Relaxed surfaces of NbV5C3 (C2/m)

Miller indices refer to the conventional cell with roughly a = 9.3 Å, b = 6.7 Å, c = 7.6 Å, beta = 115.7°. A slab's termination, or an adsorbate's site, needn't be the most stable one. Unless it was free, the lattice is the bulk crystal's, which may come from another functional.

A (001) slab (24 C, 8 Nb and 40 V atoms), relaxed in r2SCAN with the first 36 atoms held:
72
Lattice="3.9052 5.3968 0 -7.4583 5.3968 0 0 0 27.4912" pbc="T T F"
C -6.313 4.568 6.31
C -0.632 4.568 6.31
C -3.115 2.254 7.177
C -4.892 7.651 7.177
V -1.542 1.116 7.331
Nb -4.848 3.508 7.318
Nb 0.834 3.508 7.318
V -3.318 6.513 7.331
V -1.966 3.862 7.452
V -6.059 6.057 7.452
V -0.378 6.057 7.452
V -3.742 9.258 7.452
C -0.262 0.189 8.48
C -2.038 5.586 8.48
V -3.168 2.293 9.353
V -4.945 7.689 9.353
V -0.378 1.932 9.496
C -4.845 3.506 9.468
C 0.837 3.506 9.468
V -3.73 5.151 9.496
V 1.952 5.151 9.496
V -2.154 7.329 9.496
V -6.516 4.715 9.744
V -0.834 4.715 9.744
C -1.902 1.376 10.679
C -3.679 6.773 10.679
Nb -4.803 3.475 11.636
Nb 0.879 3.475 11.636
V -1.968 3.082 11.751
C -6.525 4.721 11.814
C -0.843 4.721 11.814
V -5.32 6.302 11.751
V 0.362 6.302 11.751
V -3.744 8.479 11.751
V -0.661 0.478 12.036
V -2.437 5.875 12.036
C -3.501 2.54 12.957
C -5.275 7.941 12.958
V -6.342 4.63 13.873
V -0.658 4.628 13.873
V 0.558 2.039 14.08
C -2.294 5.758 14.054
C 3.388 5.758 14.059
V -1.214 7.43 14.079
V -3.465 4.149 14.176
V 2.228 4.141 14.188
Nb -4.065 6.939 14.315
Nb 1.625 6.949 14.316
C 0.576 3.695 15.227
C -1.211 9.078 15.222
V -0.408 0.439 16.107
V -2.212 5.794 16.107
V -2.8 8.56 16.35
V -1.011 3.187 16.357
C -3.939 6.922 16.433
C 1.758 6.944 16.432
V 1.774 2.696 16.545
V -5.048 5.262 16.46
V 0.657 5.276 16.472
V 0.015 8.122 16.542
C -1.058 4.889 17.501
C -2.861 10.23 17.487
V -2.869 4.381 18.209
V 2.762 4.37 18.165
V 0.655 1.257 18.287
V -1.17 6.734 18.251
Nb -2.08 1.622 18.522
Nb -3.9 6.955 18.53
V 0.135 3.833 18.625
V -1.587 9.283 18.626
C -3.848 2.793 18.826
C 1.81 2.785 18.81
